Relaxed crystal structures

Ti2Ni (I4/mcm), relaxed in PBE:
{"group": "I4/mcm", "cell": {"a": 6.043, "c": 4.913}, "sites": [["Ni", "4a", 0, 0, 0.25], ["Ti", "8h", 0.16, 0.66, 0]]}

ScZrNi (P4/mbm), relaxed in PBE:
{"group": "P4/mbm", "cell": {"a": 6.409, "c": 5.489}, "sites": [["Ni", "4e", 0, 0, 0.2488], ["Zr", "4g", 0.1681, 0.6681, 0], ["Sc", "4h", 0.675, 0.175, 0.5]]}

ScZrNi (Fmmm), relaxed in PBE:
{"group": "Fmmm", "cell": {"a": 8.803, "b": 9.601, "c": 5.28}, "sites": [["Ni", "8f", 0.25, 0.25, 0.25], ["Zr", "8g", 0.1692, 0, 0], ["Sc", "8h", 0, 0.3409, 0]]}

NiRh2 (Immm), relaxed in PBE:
{"group": "Immm", "cell": {"a": 2.692, "b": 7.9, "c": 3.688}, "sites": [["Ni", "2a", 0, 0, 0], ["Rh", "4g", 0, 0.3355, 0]]}

NiRh (I41/amd), relaxed in PBE:
{"group": "I4_1/amd", "origin": 1, "cell": {"a": 3.653, "c": 7.501}, "sites": [["Ni", "4a", 0, 0, 0], ["Rh", "4b", 0, 0, 0.5]]}
